Relaxed structures from a DFT study of the asymmetric 61.9° grain boundary (1 -5 5)/(-7 -1 1) (Σ17) in CsCl-type RuAl

They can include metastable forms and reference structures, such as a clean host or a free molecule. Learned potentials proposed many of the starting structures, and made any amorphous part.

A form of the boundary (142 Al and 142 Ru atoms), relaxed in r2SCAN:
284
Lattice="8.4373 0 0.0013 2.1093 15.0636 0.0031 -2.1139 0.1733 30.3293" pbc="T T T"
Al 3.164 7.532 0
Al 7.387 7.537 0
Ru 5.273 8.986 0.163
Ru 9.492 8.986 0.163
Al 3.164 10.445 0.293
Al 7.383 10.445 0.293
Ru 5.273 11.909 0.531
Ru 9.491 11.909 0.531
Al 3.164 13.391 0.737
Al 7.383 13.391 0.737
Ru 5.274 14.943 1.019
Ru 9.493 14.943 1.019
Al 1.055 1.4 1.28
Al 5.274 1.4 1.28
Ru 3.164 2.813 1.61
Ru 7.383 2.813 1.61
Al 1.055 4.273 1.765
Al 5.274 4.273 1.765
Ru 3.164 5.749 1.982
Ru 7.383 5.749 1.982
Al 1.055 7.249 2.155
Al 5.273 7.249 2.155
Ru 3.164 8.712 2.301
Ru 7.382 8.712 2.301
Al 5.273 10.146 2.462
Al 9.492 10.146 2.462
Ru 3.164 11.602 2.545
Ru 7.383 11.602 2.545
Al 5.274 13.153 2.719
Al 9.492 13.152 2.719
Ru 3.164 14.668 3.008
Ru 7.383 14.668 3.008
Al 3.164 1.032 3.473
Al 7.383 1.032 3.473
Ru 1.055 2.485 3.725
Ru 5.274 2.485 3.725
Al 3.164 3.933 4.02
Al 7.383 3.933 4.02
Ru 1.055 5.412 4.038
Ru 5.273 5.412 4.038
Al 3.164 6.943 4.204
Al 7.383 6.943 4.204
Ru 1.055 8.508 4.496
Ru 5.274 8.508 4.497
Al 3.163 9.994 4.589
Al 7.382 9.994 4.589
Ru 5.273 11.515 4.635
Ru 9.492 11.515 4.635
Al 3.164 12.868 4.602
Al 7.383 12.868 4.602
Ru 5.274 14.133 5.125
Ru 9.492 14.133 5.125
Al 1.055 0.544 5.374
Al 5.274 0.544 5.374
Al 1.056 3.681 5.977
Al 5.274 3.681 5.977
Ru 3.165 2.015 6.126
Ru 7.383 2.015 6.126
Al 1.057 6.591 6.092
Al 5.275 6.591 6.092
Ru 3.166 5.217 6.413
Ru 7.385 5.217 6.413
Ru 3.165 8.181 6.489
Ru 7.385 8.181 6.489
Al 1.049 10.324 6.648
Al 5.268 10.325 6.649
Ru 3.166 12.471 6.96
Ru 7.385 12.471 6.96
Al 5.271 14.614 7.458
Al 9.49 14.615 7.458
Al 1.053 1.561 7.912
Al 5.272 1.561 7.912
Ru 1.055 8.211 7.881
Ru 5.273 8.211 7.88
Ru 3.159 10.147 8.15
Ru 7.378 10.148 8.15
Al 3.164 3.52 8.247
Al 7.382 3.52 8.247
Ru 5.274 12.19 8.449
Ru 9.492 12.19 8.448
Al 1.052 5.626 8.632
Al 5.271 5.627 8.632
Ru 3.162 14.193 8.866
Ru 7.381 14.193 8.867
Al 3.164 7.678 9.214
Al 7.382 7.678 9.214
Ru 3.162 1.238 9.257
Ru 7.381 1.238 9.257
Ru 1.054 3.32 9.728
Ru 5.273 3.32 9.728
Al 1.053 9.929 9.68
Al 5.271 9.929 9.68
Ru 3.162 5.328 10.043
Ru 7.381 5.328 10.043
Al 3.164 11.914 10.036
Al 7.383 11.914 10.036
Al 5.271 13.973 10.372
Al 9.49 13.973 10.372
Ru 1.054 7.444 10.528
Ru 5.272 7.444 10.528
Al 1.053 0.966 10.771
Al 5.272 0.966 10.771
Ru 3.163 9.537 11.025
Ru 7.382 9.537 11.025
Al 3.163 3.013 11.176
Al 7.382 3.013 11.176
Ru 1.054 11.645 11.451
Ru 5.272 11.645 11.451
Al 1.054 5.114 11.592
Al 5.272 5.114 11.592
Ru 3.162 13.691 11.844
Ru 7.381 13.691 11.844
Al 3.163 7.147 12.015
Al 7.382 7.147 12.015
Ru 3.163 0.682 12.239
Ru 7.382 0.682 12.239
Al 1.054 9.235 12.462
Al 5.273 9.235 12.462
Ru 1.054 2.745 12.646
Ru 5.272 2.745 12.646
Al 3.163 11.312 12.902
Al 7.382 11.312 12.902
Ru 3.163 4.806 13.047
Ru 7.382 4.806 13.047
Al 1.054 13.397 13.31
Al 5.273 13.397 13.31
Ru 1.054 6.879 13.484
Ru 5.273 6.879 13.484
Al 1.054 0.391 13.706
Al 5.273 0.391 13.706
Ru 3.164 8.939 13.917
Ru 7.383 8.939 13.917
Al 3.164 2.452 14.107
Al 7.382 2.452 14.107
Ru 1.055 11.016 14.349
Ru 5.273 11.016 14.349
Al 1.054 4.521 14.522
Al 5.273 4.521 14.522
Ru 3.164 13.086 14.763
Ru 7.383 13.086 14.763
Al 3.164 6.582 14.944
Al 7.383 6.582 14.944
Ru -1.055 0.089 15.165
Ru 3.164 0.089 15.165
Al 1.055 8.661 15.386
Al 5.273 8.661 15.386
Ru 1.055 2.156 15.567
Ru 5.273 2.156 15.567
Al 3.164 10.721 15.808
Al 7.383 10.721 15.808
Ru 3.164 4.226 15.981
Ru 7.383 4.226 15.981
Al 1.055 12.79 16.223
Al 5.274 12.79 16.223
Ru 1.055 6.304 16.412
Ru 5.273 6.304 16.412
Al 3.165 14.852 16.624
Al 7.383 14.852 16.624
Ru 3.165 8.363 16.845
Ru 7.383 8.363 16.845
Al 3.165 1.845 17.019
Al 7.383 1.845 17.019
Ru 1.056 10.437 17.283
Ru 5.274 10.437 17.283
Al 1.055 3.93 17.428
Al 5.274 3.93 17.428
Ru 3.165 12.498 17.684
Ru 7.384 12.498 17.684
Al 3.164 6.008 17.868
Al 7.383 6.008 17.868
Ru 1.056 14.561 18.091
Ru 5.274 14.561 18.091
Al 1.056 8.095 18.314
Al 5.274 8.095 18.314
Ru 1.056 1.551 18.485
Ru 5.275 1.551 18.485
Al 3.165 10.129 18.738
Al 7.384 10.129 18.738
Ru 3.165 3.597 18.879
Ru 7.384 3.597 18.879
Al 1.055 12.229 19.154
Al 5.274 12.229 19.154
Ru 1.056 5.706 19.305
Ru 5.274 5.706 19.305
Al 3.165 14.277 19.559
Al 7.384 14.277 19.559
Ru 3.165 7.798 19.801
Ru 7.384 7.798 19.802
Al -1.053 1.269 19.957
Al 3.166 1.269 19.957
Al 1.055 3.328 20.294
Al 5.273 3.328 20.294
Ru 1.056 9.914 20.287
Ru 5.275 9.914 20.287
Al 3.166 5.314 20.65
Al 7.385 5.313 20.65
Ru 3.165 11.922 20.602
Ru 7.383 11.922 20.601
Al 1.056 7.564 21.116
Al 5.273 7.564 21.116
Ru 1.057 14.004 21.072
Ru 5.275 14.004 21.072
Ru 1.057 1.049 21.463
Ru 5.275 1.049 21.463
Al 3.167 9.616 21.698
Al 7.385 9.616 21.698
Ru -1.055 3.053 21.881
Ru 3.164 3.053 21.881
Al 1.055 11.723 22.083
Al 5.274 11.723 22.083
Ru 1.059 5.095 22.18
Ru 5.278 5.095 22.18
Ru 3.164 7.031 22.449
Ru 7.383 7.032 22.448
Al 3.166 13.681 22.417
Al 7.384 13.681 22.417
Al -1.052 0.628 22.872
Al 3.166 0.628 22.872
Ru 1.052 2.771 23.37
Ru 5.271 2.771 23.37
Al 3.169 4.917 23.681
Al 7.388 4.918 23.681
Ru 1.053 7.061 23.841
Ru 5.272 7.061 23.841
Ru 1.053 10.025 23.916
Ru 5.271 10.025 23.916
Al 3.162 8.651 24.238
Al 7.381 8.651 24.238
Ru 1.054 13.228 24.204
Ru 5.273 13.228 24.204
Al 3.163 11.562 24.353
Al 7.382 11.562 24.353
Al 3.164 14.698 24.955
Al 7.382 14.698 24.955
Ru -1.055 1.109 25.205
Ru 3.164 1.109 25.205
Al 1.054 2.375 25.727
Al 5.273 2.375 25.727
Ru -1.055 3.728 25.695
Ru 3.164 3.728 25.695
Al 1.055 5.249 25.741
Al 5.274 5.248 25.741
Ru 3.164 6.735 25.833
Ru 7.382 6.735 25.834
Al 1.055 8.3 26.126
Al 5.273 8.3 26.126
Ru 3.164 9.83 26.291
Ru 7.383 9.83 26.291
Al 1.054 11.31 26.31
Al 5.273 11.31 26.31
Ru 3.164 12.757 26.604
Ru 7.382 12.757 26.604
Al 1.054 14.21 26.857
Al 5.273 14.21 26.857
Ru 1.054 0.574 27.322
Ru 5.273 0.574 27.322
Al -1.055 2.09 27.61
Al 3.164 2.09 27.611
Ru 1.054 3.64 27.785
Ru 5.273 3.64 27.785
Al -1.055 5.096 27.868
Al 3.164 5.097 27.868
Ru 1.055 6.531 28.028
Ru 5.274 6.531 28.028
Al 3.164 7.993 28.174
Al 7.383 7.993 28.175
Ru 1.054 9.493 28.348
Ru 5.273 9.493 28.348
Al 3.164 10.97 28.564
Al 7.382 10.97 28.564
Ru 1.054 12.429 28.72
Ru 5.273 12.429 28.72
Al 3.163 13.842 29.05
Al 7.382 13.842 29.05
Ru -1.055 0.3 29.311
Ru 3.163 0.3 29.311
Al 1.055 1.852 29.592
Al 5.273 1.852 29.592
Ru -1.054 3.333 29.798
Ru 3.165 3.333 29.798
Al 1.055 4.797 30.036
Al 5.273 4.797 30.036
Ru -1.055 6.257 30.166
Ru 3.164 6.257 30.166

A form of the boundary (150 Al and 150 Ru atoms), relaxed in r2SCAN:
300
Lattice="8.4373 0 0.0048 2.1093 15.0636 -0.0087 -0.0656 -3.1529 32.0359" pbc="T T T"
Al 1.055 7.532 0
Al 5.273 7.532 0
Ru 7.382 9.007 0.245
Ru 3.166 9.001 0.25
Al 5.274 10.47 0.504
Al 9.494 10.461 0.477
Ru 3.163 11.954 0.72
Ru 7.387 11.953 0.713
Al 5.274 13.433 0.922
Al 9.496 13.448 0.907
Ru 3.174 14.917 1.076
Ru 7.377 14.911 1.065
Al 3.166 1.305 1.186
Al 7.384 1.295 1.17
Ru 1.053 2.787 1.368
Ru 5.275 2.791 1.356
Al 3.162 4.281 1.577
Al 7.384 4.298 1.56
Ru 1.056 5.799 1.831
Ru 5.271 5.801 1.815
Al 3.165 7.289 2.089
Al 7.381 7.289 2.083
Ru 5.274 8.703 2.405
Ru 9.49 8.701 2.391
Al 3.169 10.144 2.58
Al 7.379 10.148 2.58
Ru 5.273 11.629 2.83
Ru 9.496 11.617 2.787
Al 3.162 13.154 3.026
Al 7.389 13.15 3.005
Ru 5.272 14.617 3.192
Ru 9.497 14.628 3.175
Al 5.276 1.015 3.319
Al 1.052 1.023 3.357
Ru 3.176 2.474 3.414
Ru 7.368 2.506 3.38
Al 5.263 4.035 3.537
Al 1.056 4.011 3.563
Ru 3.158 5.526 3.84
Ru 7.383 5.528 3.838
Al 1.052 6.948 4.277
Al 5.271 6.942 4.273
Ru 3.158 8.394 4.553
Ru 7.387 8.397 4.55
Al 5.276 9.82 4.843
Al 9.492 9.822 4.801
Ru 3.152 11.303 4.885
Ru 7.401 11.311 4.886
Al 5.284 12.841 5.041
Al 9.499 12.789 4.966
Al 7.404 0.948 5.337
Al 3.127 0.849 5.422
Al 7.387 3.753 5.447
Ru 7.495 14.412 5.399
Ru 1.049 2.396 5.531
Ru 5.261 2.359 5.534
Al 3.15 3.751 5.452
Ru 3.086 14.404 5.454
Ru 5.271 4.978 5.934
Ru 1.053 5.025 5.965
Al 3.173 6.47 6.195
Al 7.366 6.471 6.194
Al 3.15 9.567 6.82
Al 7.392 9.564 6.813
Al 3.291 12.433 6.926
Al 7.274 12.447 6.93
Ru 5.267 7.89 6.961
Ru 9.487 7.965 6.965
Ru 5.283 11.057 7.269
Ru 5.328 14.177 7.256
Al 9.468 14.155 7.252
Al 1.068 1.129 7.527
Ru 5.132 1.156 7.529
Ru 9.499 11.365 7.505
Ru 3.182 3.232 7.786
Ru 7.321 3.288 7.797
Al 1.021 5.382 8.322
Al 5.254 5.357 8.296
Ru 3.1 14.024 8.646
Ru 7.441 13.996 8.723
Al 3.144 7.414 8.755
Al 7.363 7.416 8.754
Ru 7.29 0.972 8.963
Ru 3.16 0.938 9.054
Al 5.259 9.368 9.106
Al 9.469 9.397 9.11
Ru 1.035 2.955 9.301
Ru 5.239 2.962 9.35
Al 3.136 11.518 9.505
Al 7.363 11.462 9.499
Ru 3.146 4.965 9.705
Ru 7.349 4.971 9.722
Al 5.233 13.553 10.014
Ru 5.254 7.08 10.089
Ru 9.471 7.094 10.095
Al 9.501 13.591 10.105
Al 0.994 0.668 10.524
Al 5.266 0.688 10.546
Ru 3.146 9.18 10.564
Ru 7.361 9.165 10.578
Al 3.128 2.712 10.911
Al 7.367 2.685 10.879
Ru 5.25 11.194 10.89
Ru 9.471 11.203 10.885
Al 1.032 4.758 11.215
Al 5.246 4.783 11.249
Ru 3.152 13.304 11.415
Ru 7.351 13.31 11.393
Al 3.143 6.821 11.608
Al 7.361 6.815 11.62
Ru 3.136 0.329 11.867
Ru 7.356 0.333 11.907
Al 5.249 8.868 12.017
Al 9.474 8.878 12.017
Ru 1.024 2.427 12.302
Ru 5.25 2.439 12.306
Al 3.137 10.967 12.44
Al 7.366 10.97 12.437
Ru 3.136 4.487 12.7
Ru 7.361 4.477 12.693
Al 5.252 13.003 12.87
Al 9.467 12.996 12.865
Ru 5.249 6.543 13.091
Ru 9.471 6.538 13.082
Al 1.036 0.029 13.328
Al 5.242 0.032 13.332
Ru 3.141 8.599 13.487
Ru 7.361 8.599 13.491
Al 3.136 2.107 13.757
Al 7.357 2.11 13.766
Ru 5.252 10.66 13.891
Ru 9.469 10.659 13.895
Al 1.029 4.187 14.161
Al 5.251 4.192 14.164
Ru 3.139 12.734 14.339
Ru 7.36 12.736 14.336
Al 3.14 6.247 14.557
Al 7.361 6.243 14.553
Ru 3.141 -0.265 14.773
Ru 7.357 -0.27 14.777
Al 5.251 8.308 14.954
Al 9.469 8.304 14.953
Ru 1.031 1.811 15.208
Ru 5.247 1.812 15.208
Al 3.142 10.374 15.367
Al 7.361 10.375 15.367
Ru 3.14 3.879 15.618
Ru 7.358 3.879 15.621
Al 5.25 12.435 15.791
Al 9.468 12.433 15.795
Ru 1.031 5.945 16.017
Ru 5.25 5.945 16.017
Al 1.031 -0.544 16.239
Al 5.25 -0.546 16.243
Ru 3.141 8.011 16.413
Ru 7.359 8.01 16.416
Al 3.138 1.515 16.667
Al 7.357 1.516 16.667
Ru 5.252 10.078 16.826
Ru 9.469 10.079 16.826
Al 1.03 3.586 17.081
Al 5.248 3.582 17.08
Ru 3.142 12.16 17.257
Ru 7.358 12.155 17.261
Al 3.139 5.646 17.481
Al 7.359 5.642 17.477
Ru 3.139 -0.846 17.698
Ru 7.361 -0.845 17.695
Al 5.249 7.698 17.87
Al 9.471 7.703 17.873
Ru 1.03 1.231 18.139
Ru 5.247 1.229 18.143
Al 3.142 9.78 18.267
Al 7.363 9.783 18.277
Ru 3.138 3.29 18.543
Ru 7.359 3.29 18.547
Al 5.258 11.857 18.702
Al 9.463 11.861 18.706
Ru 5.25 5.346 18.942
Ru 1.029 5.351 18.952
Al 1.032 -1.106 19.169
Al 5.247 -1.113 19.164
Ru 3.138 7.412 19.341
Ru 7.363 7.403 19.334
Al 3.133 0.919 19.596
Al 7.362 0.922 19.594
Ru 5.249 9.45 19.728
Ru 9.475 9.463 19.732
Al 1.025 3.011 20.017
Al 5.25 3.022 20.017
Ru 3.143 11.556 20.127
Ru 7.364 11.561 20.167
Al 3.139 5.075 20.414
Al 7.356 5.069 20.426
Ru 3.148 -1.421 20.641
Ru 7.347 -1.414 20.619
Al 5.254 7.106 20.784
Al 9.468 7.132 20.819
Ru 1.029 0.687 21.149
Ru 5.249 0.696 21.144
Al 7.372 9.177 21.123
Al 3.132 9.204 21.155
Ru 3.138 2.724 21.456
Ru 7.353 2.71 21.47
Al 5.233 11.202 21.488
Al 9.506 11.222 21.51
Al 0.998 -1.702 21.929
Ru 1.029 4.795 21.939
Ru 5.245 4.809 21.945
Al 5.266 -1.663 22.02
Ru 3.151 6.919 22.311
Ru 7.354 6.924 22.329
Al 3.137 0.428 22.535
Al 7.363 0.371 22.529
Ru 5.26 8.927 22.684
Ru 9.464 8.935 22.733
Al 1.03 2.492 22.924
Al 5.241 2.522 22.928
Ru 7.339 10.951 22.98
Ru 3.209 10.918 23.071
Ru 3.058 -2.106 23.311
Al 3.136 4.474 23.28
Al 7.355 4.476 23.278
Ru 7.399 -2.134 23.388
Al 5.245 6.533 23.738
Al 9.479 6.508 23.712
Ru 3.178 8.602 24.237
Ru 7.318 8.657 24.248
Ru 1 0.525 24.529
Ru 5.368 10.734 24.504
Al 9.431 10.76 24.507
Al 1.032 -2.265 24.782
Ru 5.171 -2.288 24.778
Ru 5.216 0.833 24.765
Al 3.225 -0.557 25.104
Al 7.208 -0.543 25.108
Ru 1.012 3.924 25.069
Ru 5.232 4 25.073
Al 3.107 2.326 25.221
Al 7.349 2.323 25.214
Al 3.133 5.418 25.84
Al 7.327 5.419 25.839
Ru 5.228 6.912 26.1
Ru 9.447 6.864 26.069
Ru 5.239 9.531 26.5
Ru 9.45 9.493 26.503
Ru 3.005 -2.522 26.635
Ru 7.413 -2.514 26.58
Al 3.112 8.136 26.587
Al 7.35 8.138 26.582
Al 7.372 11.041 26.612
Al 3.095 10.942 26.696
Al 5.215 -0.951 26.993
Al 1 -0.899 27.067
Ru 3.099 0.578 27.148
Ru 7.347 0.587 27.149
Al 1.008 2.067 27.233
Al 5.224 2.07 27.191
Ru 3.112 3.493 27.484
Ru 7.341 3.496 27.481
Al 5.228 4.947 27.761
Al 9.447 4.941 27.757
Ru 3.116 6.362 28.196
Ru 7.342 6.364 28.194
Al 5.236 7.854 28.496
Al 9.443 7.878 28.471
Ru 7.323 9.416 28.62
Ru 3.132 9.383 28.654
Al 5.223 10.874 28.714
Al 9.447 10.866 28.677
Ru 5.228 -2.727 28.842
Ru 1.002 -2.738 28.859
Al 3.11 -1.261 29.028
Al 7.337 -1.264 29.008
Ru 1.004 0.272 29.247
Ru 5.226 0.261 29.204
Al 3.12 1.741 29.454
Al 7.33 1.746 29.454
Ru 1.009 3.188 29.643
Ru 5.225 3.187 29.629
Al 7.334 4.601 29.945
Al 3.118 4.6 29.951
Ru 5.228 6.089 30.219
Ru 9.444 6.09 30.203
Al 3.116 7.592 30.474
Al 7.338 7.609 30.457
Ru 5.224 9.098 30.678
Ru 9.447 9.102 30.666
Al 7.334 10.585 30.847
Al 3.115 10.594 30.864
Ru 3.122 -3.022 30.969
Ru 7.325 -3.028 30.958
Al 1.003 -1.559 31.127
Al 5.226 -1.544 31.112
Ru 3.113 -0.063 31.321
Ru 7.336 -0.065 31.314
Al 5.226 1.42 31.53
Al 1.006 1.428 31.557
Ru 3.118 2.883 31.789
Ru 7.333 2.889 31.783

A form of the boundary (156 Al and 156 Ru atoms), relaxed in r2SCAN:
312
Lattice="8.4373 0 0.0026 2.1093 15.0636 0.0049 -0.0053 5.0283 33.3705" pbc="T T T"
Al 0 0 0
Al 4.219 0 0
Ru 2.108 1.479 0.251
Ru 6.328 1.48 0.253
Al 4.217 2.94 0.496
Al 8.438 2.943 0.494
Ru 2.108 4.421 0.724
Ru 6.328 4.416 0.715
Al 4.218 5.899 0.916
Al 8.437 5.898 0.915
Ru 2.109 7.384 1.068
Ru 6.328 7.383 1.055
Al 4.218 8.835 1.176
Al 8.437 8.835 1.169
Ru 2.109 10.317 1.365
Ru 6.327 10.32 1.359
Al 4.218 11.808 1.563
Al 8.437 11.805 1.559
Ru 2.109 13.324 1.832
Ru 6.328 13.328 1.828
Al 4.218 14.838 2.083
Al 8.438 14.838 2.082
Ru 4.22 1.19 2.4
Ru 8.436 1.192 2.4
Al 2.11 2.637 2.619
Al 6.328 2.646 2.625
Ru 4.215 4.098 2.829
Ru 8.441 4.096 2.831
Al 2.11 5.602 3.006
Al 6.329 5.587 2.978
Ru 4.224 7.09 3.167
Ru 8.435 7.091 3.166
Al 2.111 8.574 3.347
Al 6.329 8.581 3.313
Ru 4.224 10.007 3.398
Ru 8.434 10.005 3.396
Al 2.11 11.504 3.574
Al 6.329 11.52 3.558
Ru 4.216 13.054 3.806
Ru 8.442 13.054 3.805
Al 2.111 14.502 4.264
Al 6.328 14.493 4.259
Ru 6.326 0.889 4.547
Ru 2.112 0.886 4.551
Al 4.223 2.34 4.858
Al 8.434 2.338 4.859
Ru 2.109 3.82 4.957
Ru 6.329 3.841 4.966
Al 4.219 5.3 5.049
Al 8.438 5.301 5.05
Ru 6.328 6.891 5.229
Ru 2.109 6.856 5.284
Al 4.191 8.401 5.395
Al 8.466 8.4 5.394
Al 4.22 11.272 5.402
Al 8.437 11.271 5.401
Ru 2.11 9.889 5.647
Ru 6.329 9.829 5.672
Ru 2.109 12.544 5.912
Ru 6.329 12.521 5.902
Al 8.434 13.991 6.149
Al 4.223 13.988 6.15
Al 2.109 2.101 6.831
Al 6.329 2.094 6.819
Ru 2.11 15.465 6.906
Ru 6.328 15.453 6.9
Al 2.111 5.16 7.048
Al 6.329 5.213 7.056
Ru 4.275 6.671 7.262
Ru 8.383 6.671 7.262
Ru 4.226 3.716 7.367
Ru 8.432 3.72 7.37
Al 2.11 8.171 7.449
Ru 6.329 8.277 7.492
Ru 4.231 10.949 7.726
Ru 8.425 10.95 7.726
Al 2.112 12.907 8.242
Al 6.33 12.903 8.234
Al 4.217 14.948 8.663
Al 8.441 14.949 8.663
Ru 4.25 8.575 8.831
Ru 8.41 8.576 8.83
Al 4.222 1.82 9.015
Al 8.437 1.821 9.019
Ru 2.112 10.401 9.096
Ru 6.329 10.457 9.144
Al 6.329 3.843 9.354
Al 2.11 3.856 9.361
Ru 4.222 12.531 9.648
Ru 8.439 12.53 9.647
Al 4.185 5.967 9.717
Al 8.472 5.967 9.716
Ru 2.11 14.597 10.016
Ru 6.329 14.599 10.005
Al 2.11 8.099 10.291
Al 6.33 8.126 10.282
Ru 2.111 1.598 10.472
Ru 6.329 1.594 10.481
Ru 4.221 3.669 10.703
Ru 8.438 3.67 10.705
Al 4.209 10.247 10.755
Al 8.449 10.246 10.755
Al 2.111 12.251 11.101
Al 6.329 12.277 11.122
Ru 2.11 5.721 11.204
Ru 6.329 5.736 11.172
Al 4.223 14.341 11.537
Al 8.436 14.338 11.539
Ru 4.221 7.802 11.592
Ru 8.438 7.802 11.593
Al 2.113 16.398 11.908
Al 6.327 16.397 11.905
Ru 2.11 9.91 12.106
Ru 6.329 9.919 12.097
Al 2.111 3.401 12.279
Al 6.329 3.414 12.272
Ru 4.217 11.99 12.563
Ru 8.441 11.989 12.562
Al 4.226 5.444 12.653
Al 8.433 5.445 12.655
Ru 2.112 14.043 12.968
Ru 6.33 14.048 12.976
Al 2.111 7.532 13.102
Al 6.329 7.535 13.099
Ru 4.221 16.112 13.38
Ru 8.439 16.116 13.379
Al 4.221 9.583 13.55
Al 8.438 9.582 13.55
Ru 4.222 3.113 13.747
Ru 8.438 3.113 13.748
Al 2.112 11.68 14.002
Al 6.329 11.681 14.001
Ru 6.33 5.176 14.146
Ru 2.112 5.173 14.151
Al 4.219 13.757 14.43
Al 8.441 13.759 14.427
Ru 4.221 7.226 14.562
Ru 8.439 7.227 14.563
Al 2.112 15.817 14.824
Al 6.329 15.819 14.827
Ru 2.111 9.308 15.005
Ru 6.33 9.309 15.004
Al 2.112 2.818 15.217
Al 6.33 2.822 15.217
Ru 4.221 11.377 15.448
Ru 8.439 11.379 15.447
Al 4.221 4.875 15.614
Al 8.439 4.876 15.613
Ru 2.11 13.451 15.882
Ru 6.331 13.451 15.881
Al 2.112 6.945 16.031
Al 6.33 6.945 16.031
Ru 4.22 15.518 16.294
Ru 8.441 15.52 16.291
Al 4.221 9.009 16.46
Al 8.44 9.01 16.46
Ru 0.002 2.519 16.685
Ru 4.221 2.519 16.685
Al 2.111 11.091 16.909
Al 6.331 11.092 16.909
Ru 2.111 4.582 17.078
Ru 6.331 4.584 17.075
Al 4.222 13.157 17.338
Al 8.439 13.157 17.338
Ru 4.221 6.65 17.488
Ru 8.441 6.65 17.487
Al 2.112 15.226 17.756
Al 6.33 15.226 17.755
Ru 2.112 8.723 17.922
Ru 6.331 8.724 17.921
Al 4.221 17.279 18.152
Al 8.44 17.283 18.152
Ru 4.221 10.792 18.365
Ru 8.44 10.793 18.364
Al 4.222 4.282 18.542
Al 8.439 4.285 18.545
Ru 2.113 12.874 18.806
Ru 6.331 12.875 18.807
Al 2.11 6.342 18.942
Al 6.333 6.344 18.939
Ru 4.222 14.925 19.223
Ru 8.44 14.928 19.218
Al 4.222 8.42 19.368
Al 8.44 8.422 19.367
Ru 2.114 16.988 19.621
Ru 6.33 16.989 19.622
Al 2.113 10.519 19.819
Al 6.331 10.519 19.819
Ru 2.112 3.985 19.99
Ru 6.331 3.989 19.989
Al 4.222 12.567 20.27
Al 8.44 12.569 20.267
Ru 4.222 6.053 20.393
Ru 8.439 6.058 20.401
Al 2.118 14.656 20.715
Al 6.326 14.657 20.716
Ru 2.111 8.112 20.807
Ru 6.335 8.111 20.806
Al 4.222 16.687 21.097
Al 8.44 16.7 21.09
Ru 4.223 10.182 21.272
Ru 8.441 10.191 21.263
Al 4.224 3.705 21.464
Al 8.438 3.703 21.461
Al 2.116 5.763 21.83
Al 6.328 5.76 21.832
Ru 2.114 12.299 21.776
Ru 6.331 12.299 21.777
Al 4.222 7.825 22.247
Ru 4.223 14.365 22.197
Ru 8.441 14.38 22.165
Al 8.441 7.851 22.268
Al 2.102 9.855 22.614
Al 6.342 9.854 22.614
Ru 2.114 16.432 22.664
Ru 6.331 16.432 22.666
Ru 4.222 18.507 22.888
Ru 8.44 18.503 22.897
Al 4.221 11.975 23.087
Al 8.441 12.002 23.078
Ru 4.222 5.502 23.365
Ru 8.442 5.505 23.353
Ru 2.112 7.571 23.722
Ru 6.33 7.571 23.721
Al 2.08 14.135 23.653
Al 6.366 14.135 23.653
Al 8.442 16.245 24.008
Al 4.222 16.258 24.015
Ru 4.223 9.644 24.225
Ru 8.44 9.7 24.273
Al 2.114 18.28 24.35
Al 6.329 18.281 24.354
Ru 2.141 11.525 24.539
Ru 6.302 11.526 24.538
Al 2.111 5.152 24.706
Al 6.335 5.154 24.706
Al 4.222 7.198 25.135
Al 8.439 7.194 25.127
Ru 2.126 9.151 25.643
Ru 6.32 9.152 25.643
Ru 4.222 11.824 25.877
Al 8.441 11.931 25.92
Ru 2.12 16.381 25.999
Ru 6.325 16.385 26.002
Ru 2.169 13.431 26.107
Ru 6.277 13.43 26.107
Al 4.223 14.888 26.313
Al 8.44 14.942 26.321
Ru 4.224 4.648 26.469
Ru 8.442 4.637 26.463
Al 4.222 18.008 26.55
Al 8.442 18 26.538
Al 2.118 6.11 27.22
Al 6.328 6.113 27.219
Ru 4.222 7.581 27.467
Ru 8.442 7.557 27.457
Ru 8.441 10.212 27.722
Ru 4.223 10.272 27.697
Al 2.115 8.83 27.968
Al 6.331 8.829 27.967
Al 2.086 11.701 27.975
Al 6.361 11.701 27.975
Ru 4.224 13.211 28.14
Ru 8.442 13.245 28.085
Al 2.114 14.801 28.319
Al 6.332 14.801 28.32
Ru 4.223 16.261 28.403
Ru 8.442 16.281 28.412
Al 2.117 17.763 28.51
Al 6.329 17.762 28.511
Ru 4.225 19.212 28.822
Ru 8.439 19.215 28.818
Al 4.223 5.609 29.11
Al 8.441 5.599 29.105
Ru 2.109 7.048 29.564
Ru 6.335 7.047 29.563
Al 4.222 8.581 29.811
Al 8.441 8.598 29.795
Ru 2.117 10.096 29.973
Ru 6.327 10.095 29.971
Al 8.441 11.527 30.022
Al 4.222 11.521 30.056
Ru 2.116 13.01 30.203
Ru 6.327 13.012 30.202
Al 4.222 14.514 30.391
Al 8.442 14.499 30.363
Ru 2.11 16.005 30.538
Ru 6.337 16.004 30.54
Al 4.224 17.456 30.744
Al 8.442 17.465 30.75
Ru 2.116 18.91 30.969
Ru 6.332 18.911 30.969
Al 2.114 5.263 31.287
Al 6.334 5.263 31.286
Ru 4.223 6.774 31.541
Ru 8.442 6.777 31.537
Al 2.114 8.297 31.81
Al 6.333 8.293 31.806
Ru 4.224 9.782 32.011
Ru 8.442 9.784 32.004
Al 2.115 11.267 32.2
Al 6.333 11.267 32.193
Ru 4.224 12.719 32.314
Ru 8.443 12.717 32.301
Al 2.115 14.203 32.454
Al 6.334 14.203 32.453
Ru 8.443 15.681 32.645
Ru 4.224 15.685 32.654
Al 2.114 17.158 32.876
Al 6.334 17.161 32.873
Ru 4.223 18.622 33.116
Ru 8.443 18.623 33.118
